Relaxed crystal structures

CdGe5Te6 (Cm), relaxed in r2SCAN+rVV10:
{"group": "Cm", "cell": {"a": 7.242, "b": 12.556, "c": 7.608, "beta": 108.73}, "sites": [["Cd", "2a", 0.504, 0, 0.012], ["Ge", "4b", 0.0042, 0.1667, 0.017], ["Ge", "2a", 0.002, 0, 0.5091], ["Ge", "4b", 0.0032, 0.336, 0.5107], ["Te", "2a", 0.2311, 0, 0.2213], ["Te", "4b", 0.2464, 0.3278, 0.2197], ["Te", "2a", 0.7377, 0, 0.7212], ["Te", "4b", 0.7418, 0.3362, 0.7141]]}

CdGe5Te6 (P3m1), relaxed in r2SCAN+rVV10:
{"group": "P3m1", "cell": {"a": 4.23, "c": 21.878}, "sites": [["Te", "1a", 0, 0, 0], ["Cd", "1b", "1/3", "2/3", 0.0625], ["Te", "1b", "1/3", "2/3", 0.1914], ["Ge", "1a", 0, 0, 0.2563], ["Te", "1c", "2/3", "1/3", 0.3502], ["Ge", "1b", "1/3", "2/3", 0.4172], ["Te", "1a", 0, 0, 0.5107], ["Ge", "1c", "2/3", "1/3", 0.5778], ["Te", "1b", "1/3", "2/3", 0.6714], ["Ge", "1a", 0, 0, 0.7383], ["Te", "1c", "2/3", "1/3", 0.8325], ["Ge", "1b", "1/3", "2/3", 0.8997]]}

CdSn5Te6 (R3m), relaxed in r2SCAN+rVV10:
{"group": "R3m", "cell": {"a": 4.481, "c": 67.843}, "sites": [["Te", "3a", 0, 0, 0], ["Cd", "3a", 0, 0, 0.3506], ["Te", "3a", 0, 0, 0.3919], ["Sn", "3a", 0, 0, 0.7482], ["Te", "3a", 0, 0, 0.1127], ["Sn", "3a", 0, 0, 0.4699], ["Te", "3a", 0, 0, 0.8342], ["Sn", "3a", 0, 0, 0.1914], ["Te", "3a", 0, 0, 0.5557], ["Sn", "3a", 0, 0, 0.913], ["Te", "3a", 0, 0, 0.2774], ["Sn", "3a", 0, 0, 0.6345]]}

CdGe5Te6 (R3m), no spin, relaxed in r2SCAN+rVV10:
{"group": "R3m", "cell": {"a": 4.242, "c": 64.855}, "sites": [["Te", "3a", 0, 0, 0], ["Cd", "3a", 0, 0, 0.3539], ["Te", "3a", 0, 0, 0.3972], ["Ge", "3a", 0, 0, 0.7524], ["Te", "3a", 0, 0, 0.1171], ["Ge", "3a", 0, 0, 0.473], ["Te", "3a", 0, 0, 0.8377], ["Ge", "3a", 0, 0, 0.1937], ["Te", "3a", 0, 0, 0.5583], ["Ge", "3a", 0, 0, 0.9143], ["Te", "3a", 0, 0, 0.2791], ["Ge", "3a", 0, 0, 0.6349]]}

CdSn5Te6 (P3m1), relaxed in r2SCAN+rVV10:
{"group": "P3m1", "cell": {"a": 4.462, "c": 22.978}, "sites": [["Te", "1a", 0, 0, 0], ["Cd", "1b", "1/3", "2/3", 0.053], ["Te", "1b", "1/3", "2/3", 0.1752], ["Sn", "1a", 0, 0, 0.2432], ["Te", "1c", "2/3", "1/3", 0.3363], ["Sn", "1b", "1/3", "2/3", 0.4069], ["Te", "1a", 0, 0, 0.4993], ["Sn", "1c", "2/3", "1/3", 0.5699], ["Te", "1b", "1/3", "2/3", 0.6623], ["Sn", "1a", 0, 0, 0.7329], ["Te", "1c", "2/3", "1/3", 0.8259], ["Sn", "1b", "1/3", "2/3", 0.8968]]}

CdSn4Te5 (P3m1), relaxed in r2SCAN+rVV10:
{"group": "P3m1", "cell": {"a": 4.488, "c": 37.571}, "sites": [["Te", "1a", 0, 0, 0], ["Cd", "1c", "2/3", "1/3", 0.0312], ["Te", "1c", "2/3", "1/3", 0.1056], ["Cd", "1b", "1/3", "2/3", 0.1334], ["Te", "1b", "1/3", "2/3", 0.2081], ["Sn", "1a", 0, 0, 0.2495], ["Te", "1c", "2/3", "1/3", 0.3057], ["Sn", "1b", "1/3", "2/3", 0.3487], ["Te", "1a", 0, 0, 0.4045], ["Sn", "1c", "2/3", "1/3", 0.4476], ["Te", "1b", "1/3", "2/3", 0.5034], ["Sn", "1a", 0, 0, 0.5465], ["Te", "1c", "2/3", "1/3", 0.6023], ["Sn", "1b", "1/3", "2/3", 0.6454], ["Te", "1a", 0, 0, 0.7011], ["Sn", "1c", "2/3", "1/3", 0.7443], ["Te", "1b", "1/3", "2/3", 0.8], ["Sn", "1a", 0, 0, 0.8431], ["Te", "1c", "2/3", "1/3", 0.8992], ["Sn", "1b", "1/3", "2/3", 0.9421]]}
